Relaxed crystal structures

Sr2NH (R-3m), relaxed in r2SCAN+rVV10:
{"group": "R-3m", "cell": {"a": 3.792, "c": 18.78}, "sites": [["N", "3a", 0, 0, 0], ["H", "3b", 0, 0, 0.5], ["Sr", "6c", 0, 0, 0.261]]}

Ba2NH (R-3m), relaxed in r2SCAN+rVV10:
{"group": "R-3m", "cell": {"a": 3.984, "c": 20.537}, "sites": [["N", "3a", 0, 0, 0], ["H", "3b", 0, 0, 0.5], ["Ba", "6c", 0, 0, 0.2603]]}

Ba2NH (P-3m1), relaxed in r2SCAN+rVV10:
{"group": "P-3m1", "cell": {"a": 3.888, "c": 6.873}, "sites": [["N", "1a", 0, 0, 0], ["H", "1b", 0, 0, 0.5], ["Ba", "2d", "1/3", "2/3", 0.2224]]}

Ba2NH (R-3m), relaxed in r2SCAN:
{"group": "R-3m", "cell": {"a": 4.008, "c": 20.715}, "sites": [["N", "3a", 0, 0, 0], ["H", "3b", 0, 0, 0.5], ["Ba", "6c", 0, 0, 0.2609]]}

Ba2PH (R-3m), relaxed in r2SCAN+rVV10:
{"group": "R-3m", "cell": {"a": 4.611, "c": 19.646}, "sites": [["P", "3a", 0, 0, 0], ["H", "3b", 0, 0, 0.5], ["Ba", "6c", 0, 0, 0.2474]]}

Ca2PH (R-3m), relaxed in r2SCAN+rVV10:
{"group": "R-3m", "cell": {"a": 4.142, "c": 17.482}, "sites": [["P", "3a", 0, 0, 0], ["H", "3b", 0, 0, 0.5], ["Ca", "6c", 0, 0, 0.251]]}
